Relaxed point defects in HfWZr2C4 (P63/mmc)

Each is one defect in a periodic cell, named by the atoms that it adds and removes. Nearby atoms may have rearranged, and its site needn't be the most stable one. Unless it was free, the lattice is the bulk crystal's, which may come from another functional.

Cu in place of one Hf atom (C56CuHf13W14Zr28, net moment 1.6 μB), relaxed in r2SCAN:
112
Lattice="6.4598 5.5944 0 1.615 -8.3916 0 -14.5346 -8.3916 -21.3661" pbc="T T T"
C -11.303 -12.12 -20.019
C -8.094 -12.132 -19.991
C -12.897 -9.336 -19.991
C -9.672 -9.327 -20.019
C -6.457 -9.298 -19.991
C -11.314 -6.537 -20.02
C -8.077 -6.51 -20.02
Zr -8.063 -10.258 -18.652
Zr -4.85 -10.262 -18.652
Zr -8.075 -4.651 -18.652
Zr -9.691 -13.055 -18.641
Zr -11.298 -10.257 -18.641
Zr -9.687 -7.458 -18.634
Zr -6.458 -7.453 -18.641
C -6.458 -11.188 -17.253
C -9.693 -11.185 -17.248
C -11.301 -8.393 -17.246
C -8.072 -8.388 -17.246
C -4.838 -8.387 -17.248
C -9.69 -5.594 -17.246
C -6.457 -5.599 -17.248
W -8.074 -12.12 -16.029
W -9.687 -9.323 -16.024
W -6.457 -9.322 -16.029
W -3.228 -9.324 -16.024
W -8.073 -6.525 -16.024
W -4.843 -6.526 -16.021
W -6.457 -3.729 -16.029
C -6.458 -11.188 -14.811
C -8.072 -8.39 -14.806
C -4.843 -8.391 -14.805
C -9.688 -5.593 -14.806
C -6.458 -5.593 -14.805
C -3.227 -5.593 -14.806
C -4.842 -2.797 -14.806
Zr -8.072 -10.255 -13.424
Zr -4.843 -10.255 -13.424
Zr -6.458 -7.457 -13.422
Zr -3.228 -7.459 -13.422
Zr -8.073 -4.661 -13.424
Zr -4.842 -4.661 -13.422
Zr -3.228 -1.864 -13.422
C -6.458 -9.323 -12.033
C -3.228 -9.323 -12.033
C -4.843 -6.526 -12.032
C -1.613 -6.525 -12.033
C -6.458 -3.728 -12.033
C -3.228 -3.728 -12.033
C -1.613 -0.931 -12.033
Hf -4.843 -8.39 -10.682
Hf -1.613 -8.39 -10.682
Hf -6.458 -5.593 -10.682
Hf -3.228 -5.593 -10.682
Hf 0.002 -5.593 -10.683
Hf -4.843 -2.796 -10.682
Hf -1.613 -2.796 -10.682
C -4.842 -10.255 -9.332
C -3.228 -7.458 -9.332
C 0.002 -7.458 -9.331
C -4.843 -4.661 -9.331
C -1.613 -4.661 -9.332
C -3.228 -1.863 -9.331
C 0.002 -1.864 -9.331
Zr -3.228 -9.323 -7.943
Zr -1.613 -6.525 -7.942
Zr 1.617 -6.526 -7.94
Zr -3.227 -3.728 -7.942
Zr 0.003 -3.729 -7.942
Zr -1.612 -0.931 -7.94
Zr 1.617 -0.931 -7.94
C -1.613 -8.39 -6.559
C -3.228 -5.593 -6.559
C 0.003 -5.593 -6.559
C 3.233 -5.593 -6.559
C -1.612 -2.795 -6.559
C 1.617 -2.796 -6.559
C 0.002 0.001 -6.554
W 0.001 -7.457 -5.336
W -1.613 -4.66 -5.343
W 1.618 -4.661 -5.34
W -3.227 -1.863 -5.34
W 0.002 -1.865 -5.336
W 3.232 -1.864 -5.34
W 1.619 0.934 -5.336
C 0.002 -5.587 -4.117
C 3.235 -5.593 -4.118
C -1.618 -2.799 -4.117
C 1.616 -2.798 -4.118
C 4.846 -2.794 -4.118
C 0.002 0.001 -4.112
C 3.238 -0.001 -4.117
Zr 1.62 -6.536 -2.712
Zr 0.003 -3.733 -2.723
Zr 3.232 -3.728 -2.731
Zr -1.605 -0.924 -2.712
Zr 1.607 -0.929 -2.712
Zr 4.843 -0.929 -2.723
Zr 3.236 1.869 -2.723
C 0.001 -1.888 -1.373
C 6.441 -1.851 -1.373
C 1.639 0.945 -1.373
C 1.621 -4.676 -1.345
C 4.858 -4.65 -1.345
C 3.217 -1.859 -1.345
C 4.847 0.934 -1.345
Hf 3.211 -5.618 0.002
Hf 1.606 -2.765 0.002
Hf 4.879 -2.802 0.002
Cu 0.002 0.001 0
Hf 3.2 0.007 0
Hf 6.473 -0.029 0
Hf 4.868 2.823 0

Cu in place of one Zr atom (C56CuHf14W14Zr27), relaxed in r2SCAN:
112
Lattice="6.4598 5.5944 0 1.615 -8.3916 0 -14.5346 -8.3916 -21.3661" pbc="T T T"
C -11.305 -12.121 -20.012
C -8.075 -12.121 -20.012
C -12.92 -9.324 -20.013
C -9.69 -9.324 -20.012
C -6.46 -9.324 -20.012
C -11.305 -6.527 -20.013
C -8.075 -6.527 -20.014
Zr -9.69 -13.054 -18.629
Zr -11.305 -10.257 -18.628
Zr -8.075 -10.256 -18.628
Zr -4.845 -10.257 -18.629
Zr -9.69 -7.459 -18.629
Zr -6.46 -7.459 -18.629
Zr -8.075 -4.662 -18.629
C -9.69 -11.189 -17.243
C -6.46 -11.189 -17.242
C -11.305 -8.391 -17.242
C -8.075 -8.391 -17.242
C -4.845 -8.392 -17.242
C -9.69 -5.595 -17.243
C -6.46 -5.595 -17.242
W -8.075 -12.122 -16.024
W -9.69 -9.324 -16.023
W -6.46 -9.325 -16.024
W -3.23 -9.324 -16.024
W -8.076 -6.527 -16.024
W -4.845 -6.527 -16.023
W -6.46 -3.73 -16.023
C -6.461 -11.189 -14.802
C -8.074 -8.391 -14.802
C -4.844 -8.393 -14.802
C -9.69 -5.595 -14.805
C -6.46 -5.595 -14.804
C -3.229 -5.595 -14.804
C -4.845 -2.797 -14.804
Zr -8.075 -10.258 -13.411
Zr -4.844 -10.256 -13.411
Zr -6.461 -7.459 -13.411
Zr -3.229 -7.46 -13.405
Zr -8.076 -4.663 -13.405
Zr -4.845 -4.662 -13.407
Zr -3.23 -1.864 -13.405
C -6.46 -9.324 -12.035
C -3.225 -9.323 -12.035
C -4.841 -6.524 -12.038
C -1.616 -6.531 -12.035
C -6.459 -3.734 -12.038
C -3.233 -3.728 -12.038
C -1.618 -0.929 -12.035
Hf -4.844 -8.393 -10.667
Hf -1.615 -8.392 -10.656
Hf -6.458 -5.598 -10.659
Hf -3.228 -5.591 -10.659
Hf -0.001 -5.595 -10.667
Hf -4.848 -2.797 -10.659
Hf -1.615 -2.796 -10.667
C -4.812 -10.275 -9.371
C -1.648 -4.681 -9.371
C 0.001 -1.828 -9.371
C -3.241 -7.471 -9.321
C -0.005 -7.444 -9.321
C -4.845 -4.662 -9.321
C -3.214 -1.868 -9.322
Cu -0.001 -3.731 -8.502
Zr -3.277 -9.32 -7.927
Zr -1.588 -6.488 -7.927
Zr 1.596 -6.485 -7.933
Zr -3.184 -3.734 -7.932
Zr -1.595 -0.975 -7.926
Zr 1.589 -0.969 -7.932
C -3.221 -5.588 -6.553
C 3.22 -5.589 -6.552
C 0.001 -0.01 -6.553
C -1.615 -8.392 -6.55
C 0.001 -5.574 -6.512
C -1.599 -2.808 -6.512
C 1.597 -2.805 -6.512
W 0.002 -7.48 -5.323
W -1.609 -4.654 -5.344
W 1.606 -4.66 -5.344
W -3.249 -1.855 -5.323
W 0.004 -1.873 -5.344
W 3.248 -1.853 -5.323
W 1.615 0.933 -5.341
C 0.001 -5.605 -4.123
C 3.219 -5.59 -4.12
C -1.625 -2.792 -4.123
C 1.624 -2.791 -4.123
C 4.845 -2.797 -4.11
C 0.002 -0.011 -4.12
C 3.239 0.008 -4.12
Zr 1.616 -6.527 -2.738
Zr 0 -3.729 -2.749
Zr 3.228 -3.728 -2.734
Zr -1.615 -0.935 -2.734
Zr 1.616 -0.931 -2.738
Zr 4.848 -0.931 -2.735
Zr 3.229 1.865 -2.738
C 1.614 -4.663 -1.347
C 4.845 -4.662 -1.345
C 0.001 -1.865 -1.347
C 3.23 -1.865 -1.345
C 6.46 -1.864 -1.345
C 1.615 0.933 -1.347
C 4.844 0.933 -1.347
Hf 3.229 -5.594 -0.002
Hf 1.614 -2.797 -0.003
Hf 4.845 -2.797 0
Hf 0 -0.001 -0.002
Hf 3.23 0.001 -0.002
Hf 6.46 0.001 -0.003
Hf 4.845 2.797 -0.003

Cu in place of one W atom (C56CuHf14W13Zr28), relaxed in r2SCAN:
112
Lattice="6.4598 5.5944 0 1.615 -8.3916 0 -14.5346 -8.3916 -21.3661" pbc="T T T"
Hf -12.92 -11.19 -21.352
Hf -9.69 -11.189 -21.354
Hf -11.308 -8.391 -21.353
Hf -9.691 -5.595 -21.358
Hf -11.311 -13.987 -21.325
Hf -6.459 -11.185 -21.339
Hf -8.071 -8.396 -21.343
C -11.303 -12.135 -19.986
C -8.085 -12.125 -19.986
C -12.921 -9.304 -19.996
C -9.682 -9.32 -20.012
C -6.451 -9.32 -19.963
C -11.314 -6.521 -19.984
C -8.057 -6.535 -19.996
Zr -9.683 -13.046 -18.621
Zr -11.298 -10.253 -18.642
Zr -8.066 -10.253 -18.592
Zr -4.853 -10.274 -18.561
Zr -9.7 -7.455 -18.644
Zr -6.476 -7.455 -18.564
Zr -8.072 -4.67 -18.641
C -9.671 -11.16 -17.267
C -11.295 -8.389 -17.263
C -9.659 -5.593 -17.286
C -6.456 -5.586 -17.264
C -6.449 -11.249 -17.184
C -8.114 -8.351 -17.19
C -4.801 -8.365 -16.795
W -8.103 -12.182 -16.025
Cu -6.92 -9.588 -16.025
W -9.744 -9.301 -16.025
W -8.072 -6.436 -16.024
W -4.767 -6.34 -16.024
W -6.406 -3.789 -16.025
W -4.647 -0.965 -16.025
C -4.801 -8.365 -15.255
C -6.449 -11.249 -14.865
C -8.114 -8.351 -14.859
C -9.659 -5.593 -14.763
C -6.455 -5.586 -14.785
C -3.211 -5.565 -14.783
C -4.835 -2.795 -14.787
Zr -8.066 -10.253 -13.458
Zr -4.853 -10.275 -13.488
Zr -6.476 -7.455 -13.485
Zr -3.223 -7.452 -13.428
Zr -8.072 -4.67 -13.409
Zr -4.838 -4.659 -13.407
Zr -3.24 -1.861 -13.405
C -6.451 -9.32 -12.086
C -3.24 -9.319 -12.066
C -4.844 -6.541 -12.063
C -1.625 -6.53 -12.063
C -6.461 -3.71 -12.053
C -1.598 -0.941 -12.053
C -3.223 -3.726 -12.037
Hf -4.851 -8.393 -10.724
Hf -1.616 -8.393 -10.691
Hf -6.461 -5.596 -10.698
Hf -3.23 -5.594 -10.696
Hf 0.001 -5.591 -10.71
Hf -4.848 -2.797 -10.696
Hf -1.612 -2.801 -10.706
C -4.846 -10.255 -9.349
C -3.228 -7.46 -9.345
C 0.001 -7.459 -9.348
C -4.843 -4.663 -9.348
C -1.612 -4.662 -9.349
C -3.229 -1.862 -9.345
C 0.003 -1.865 -9.347
Zr -3.23 -9.323 -7.959
Zr -1.615 -6.527 -7.958
Zr 1.614 -6.525 -7.955
Zr -3.229 -3.729 -7.954
Zr 0.002 -3.729 -7.961
Zr -1.614 -0.933 -7.957
Zr 1.615 -0.934 -7.959
C -1.614 -8.391 -6.567
C -3.228 -5.594 -6.566
C 0 -5.594 -6.567
C 3.231 -5.594 -6.566
C -1.613 -2.797 -6.567
C 1.616 -2.797 -6.568
C 0.001 0.001 -6.566
W 0.002 -7.458 -5.34
W -1.613 -4.661 -5.342
W 1.617 -4.661 -5.341
W -3.228 -1.864 -5.341
W 0.002 -1.864 -5.343
W 3.232 -1.864 -5.341
W 1.617 0.933 -5.34
C 0.001 -5.594 -4.116
C 3.231 -5.594 -4.116
C -1.614 -2.796 -4.117
C 1.616 -2.796 -4.117
C 4.847 -2.796 -4.117
C 0.001 0.001 -4.116
C 3.231 0 -4.116
Zr 1.617 -6.526 -2.721
Zr 0.001 -3.73 -2.727
Zr 3.23 -3.732 -2.724
Zr -1.615 -0.933 -2.726
Zr 1.614 -0.931 -2.727
Zr 4.846 -0.932 -2.729
Zr 3.23 1.865 -2.724
C 1.618 -4.662 -1.336
C 4.847 -4.663 -1.338
C 0.001 -1.864 -1.335
C 3.232 -1.866 -1.335
C 6.463 -1.864 -1.334
C 1.614 0.934 -1.334
C 4.846 0.936 -1.338

Cu in place of one C atom (C55CuHf14W14Zr28), relaxed in r2SCAN:
112
Lattice="6.4598 5.5944 0 1.615 -8.3916 0 -14.5346 -8.3916 -21.3661" pbc="T T T"
C -11.303 -12.12 -20.042
C -8.071 -12.116 -20.031
C -12.922 -9.323 -20.031
C -9.687 -9.324 -20.027
C -6.455 -9.326 -20.031
C -11.304 -6.526 -20.027
C -8.072 -6.524 -20.027
Zr -8.13 -10.221 -18.705
Zr -4.784 -10.222 -18.705
Zr -8.073 -4.728 -18.705
Zr -9.682 -13.039 -18.637
Zr -11.316 -10.257 -18.637
Zr -9.688 -7.458 -18.637
Zr -6.449 -7.469 -18.637
C -9.714 -11.204 -17.247
C -11.268 -8.413 -17.242
C -4.844 -8.359 -17.247
C -8.07 -8.349 -17.242
C -9.725 -5.612 -17.242
C -6.431 -5.608 -17.247
Cu -6.457 -11.187 -17.048
W -8.281 -12.234 -15.97
W -3.231 -9.352 -16.014
W -9.661 -9.312 -16.014
W -6.452 -9.085 -15.969
W -8.097 -6.507 -16.014
W -4.843 -6.526 -16
W -6.255 -3.853 -15.97
C -6.458 -11.188 -14.974
C -4.831 -8.366 -14.756
C -8.09 -8.348 -14.771
C -9.716 -5.628 -14.771
C -6.442 -5.616 -14.755
C -3.255 -5.596 -14.756
C -4.798 -2.804 -14.772
Zr -8.062 -10.261 -13.43
Zr -4.853 -10.262 -13.43
Zr -3.239 -7.47 -13.386
Zr -6.463 -7.443 -13.387
Zr -4.828 -4.665 -13.387
Zr -8.073 -4.648 -13.43
Zr -3.228 -1.864 -13.395
C -6.457 -9.33 -12.025
C -3.237 -9.328 -12.017
C -4.843 -6.526 -12.002
C -1.607 -6.521 -12.025
C -6.464 -3.726 -12.025
C -3.219 -3.733 -12.017
C -1.613 -0.921 -12.017
Hf -4.845 -8.394 -10.678
Hf -1.613 -8.39 -10.681
Hf -6.46 -5.59 -10.678
Hf -3.224 -5.594 -10.678
Hf 0.002 -5.593 -10.689
Hf -4.844 -2.796 -10.681
Hf -1.612 -2.797 -10.681
C -4.843 -10.257 -9.325
C -3.227 -7.458 -9.324
C 0.001 -7.457 -9.325
C -4.843 -4.66 -9.324
C -1.611 -4.66 -9.326
C -3.228 -1.864 -9.327
C 0.001 -1.864 -9.324
Zr -3.227 -9.323 -7.947
Zr -1.612 -6.526 -7.948
Zr 1.617 -6.525 -7.948
Zr -3.227 -3.728 -7.947
Zr 0.002 -3.729 -7.948
Zr -1.612 -0.931 -7.946
Zr 1.617 -0.931 -7.946
C -1.613 -8.391 -6.563
C -3.227 -5.593 -6.563
C 0.002 -5.593 -6.564
C 3.233 -5.593 -6.563
C -1.612 -2.796 -6.564
C 1.618 -2.796 -6.563
C 0.002 0.001 -6.563
W 0.003 -7.457 -5.343
W -1.612 -4.66 -5.344
W 1.617 -4.66 -5.343
W -3.227 -1.864 -5.342
W 0.003 -1.863 -5.342
W 3.233 -1.863 -5.342
W 1.617 0.934 -5.342
C 0.002 -5.593 -4.128
C 3.232 -5.593 -4.127
C -1.612 -2.796 -4.127
C 1.617 -2.796 -4.126
C 4.847 -2.796 -4.126
C 0.003 0.001 -4.125
C 3.233 0.002 -4.128
Zr 1.616 -6.527 -2.742
Zr 0.003 -3.726 -2.743
Zr 3.232 -3.728 -2.747
Zr -1.611 -0.931 -2.742
Zr 1.616 -0.929 -2.742
Zr 4.848 -0.933 -2.744
Zr 3.23 1.866 -2.744
C 1.615 -4.663 -1.361
C 4.85 -4.662 -1.361
C 0.001 -1.864 -1.366
C 3.232 -1.86 -1.361
C 6.463 -1.862 -1.367
C 1.619 0.933 -1.366
C 4.847 0.934 -1.358
Hf 3.231 -5.583 -0.015
Hf 1.626 -2.8 -0.015
Hf 4.839 -2.801 -0.015
Hf 0.002 0.001 -0.002
Hf 3.232 0.001 -0.023
Hf 6.463 0.002 -0.023
Hf 4.846 2.799 -0.023
